Relaxed crystal structures

RbTlS2 (I4/mcm), relaxed in r2SCAN+rVV10:
{"group": "I4/mcm", "cell": {"a": 7.952, "c": 6.951}, "sites": [["Rb", "4a", 0, 0, 0.25], ["Tl", "4b", 0, 0.5, 0.25], ["S", "8h", 0.1685, 0.6685, 0]]}
